Relaxed surfaces of TmZnAlGe2 (P3m1)

Miller indices refer to the conventional cell with roughly a = 4.2 Å, c = 6.7 Å. A slab's termination, or an adsorbate's site, needn't be the most stable one. Unless it was free, the lattice is the bulk crystal's, which may come from another functional.

A (10-11) slab (3 Al, 6 Ge, 3 Tm and 3 Zn atoms), relaxed in r2SCAN with the first 7 atoms held:
15
Lattice="4.1315 0 0 2.0658 7.633 0 0 0 23.5273" pbc="T T F"
Zn 2.066 1.523 6.912
Ge 4.132 0.271 7.042
Tm 4.132 5.975 7.507
Ge 2.066 3.935 7.553
Al 4.132 2.653 8.291
Zn 2.066 7.465 9.561
Ge 4.132 6.27 10.277
Tm 2.066 4.263 10.55
Ge 4.132 2.176 10.782
Al 2.066 0.858 11.485
Zn 4.132 5.538 12.662
Tm 4.132 2.5 13.552
Ge 2.066 4.478 13.672
Ge 2.066 0.555 14.063
Al 2.066 6.844 14.105

A (10-11) slab with H added as an adsorbate (6 Al, 12 Ge, 1 H, 6 Tm and 6 Zn atoms), relaxed in r2SCAN with the first 14 atoms held:
31
Lattice="2.0658 7.633 0 -8.2631 0 0 0 0 23.5273" pbc="T T F"
Zn -6.197 1.523 6.912
Zn -2.066 1.523 6.912
Ge -4.132 0.271 7.042
Ge 0 0.271 7.042
Tm -4.132 5.975 7.507
Tm 0 5.975 7.507
Ge -6.197 3.935 7.553
Ge -2.066 3.935 7.553
Al -4.132 2.653 8.291
Al 0 2.653 8.291
Zn -6.197 7.465 9.561
Zn -2.066 7.465 9.561
Ge -4.132 6.27 10.277
Ge 0 6.27 10.277
Tm -6.198 4.274 10.592
Tm -2.067 4.278 10.588
Ge -4.129 2.179 10.784
Ge -0.008 2.177 10.779
Al -6.198 0.86 11.502
Al -2.071 0.857 11.509
Zn -4.166 5.685 12.73
Zn 0.036 5.694 12.734
Tm -4.155 2.524 13.592
Tm 0.018 2.546 13.572
Ge -6.196 4.507 13.569
Ge -2.068 4.524 13.642
Ge -6.24 0.535 14.032
Ge -2.03 0.551 14.038
Al -2.066 6.897 14.183
Al -6.203 6.755 14.743
H -6.19 6.671 16.33

A (10-11) slab (6 Al, 12 Ge, 6 Tm and 6 Zn atoms), relaxed in r2SCAN with the first 14 atoms held:
30
Lattice="2.0658 7.633 0 -8.2631 0 0 0 0 23.5273" pbc="T T F"
Zn -6.197 1.523 6.912
Zn -2.066 1.523 6.912
Ge -4.132 0.271 7.042
Ge 0 0.271 7.042
Tm -4.132 5.975 7.507
Tm 0 5.975 7.507
Ge -6.197 3.935 7.553
Ge -2.066 3.935 7.553
Al -4.132 2.653 8.291
Al 0 2.653 8.291
Zn -6.197 7.465 9.561
Zn -2.066 7.465 9.561
Ge -4.132 6.27 10.277
Ge 0 6.27 10.277
Tm -6.197 4.264 10.553
Tm -2.066 4.261 10.551
Ge -4.132 2.176 10.783
Ge 0.001 2.177 10.782
Al -6.197 0.858 11.486
Al -2.065 0.859 11.484
Zn -4.128 5.531 12.661
Zn -0.003 5.529 12.661
Tm -4.132 2.495 13.553
Tm 0 2.496 13.553
Ge -6.197 4.476 13.673
Ge -2.067 4.473 13.674
Ge -2.066 0.55 14.059
Ge -6.198 0.552 14.062
Al -6.197 6.842 14.1
Al -2.068 6.841 14.096
